Computed properties of ZnHg2BiI3 (Pm)

This crystal was modelled from Hg3AsI3 (Pm; itself a constructed crystal) by replacing As by Bi, then replacing 33.3% of the Hg by Zn in an ordered pattern.

Method
Structure relaxed by r2SCAN in the program VASP. Also run on that structure: the hybrid HSE06 (VASP). Relaxed separately: PBEsol (VASP).

Computing times, on virtual CPUs of a shared Intel Xeon server
Method | k-points | One run
r2SCAN (VASP) | 4×5×4 | not given
r2SCAN (GPAW) | 4×5×4 | 4.2 min on 8 CPUs
PBEsol (VASP) | 4×5×4 | not given
rSCAN (VASP) | 4×5×4 | not given
TPSSh (VASP) | 2×3×2 | not given
HSE06 (VASP) | 2×3×2 | not given
One run is the wall time to compute the 7-atom cell from scratch, at fixed geometry with those k-points, plus any analysis of its bands, orbitals and charges, which differs between methods.

Spin-orbit coupling is left out of the properties listed below, though the crystal holds Bi, Hg and I. The formation energy's elemental references include the I2 molecule.

Structure
data_ZnHg2BiI3
_symmetry_space_group_name_H-M 'Pm'
_symmetry_Int_Tables_number 6
_cell_length_a 7.608
_cell_length_b 4.899
_cell_length_c 7.69
_cell_angle_alpha 90
_cell_angle_beta 93.79
_cell_angle_gamma 90
loop_
_atom_site_label
_atom_site_fract_x
_atom_site_fract_y
_atom_site_fract_z
Bi1 0.8503 0 0.7168
I1 0.3431 0 0.1425
I2 0.875 0.5 0.164
I3 0.3114 0.5 0.6404
Zn1 0.0189 0 0.0312
Hg1 0.502 0 0.8048
Hg2 0.8949 0.5 0.5521

Properties
Method | Band gap (eV) | Formation energy (eV/atom) | Volume per atom (Å³)
r2SCAN | 0.00 | −0.356 | 40.86
HSE06 | 0.22 | n/a | n/a
PBEsol | 0.00 | −0.304 | 39.64

It has no band gap in r2SCAN. The machine-learned potential SevenNet-0 has no result, as it relaxes the crystal to another structure.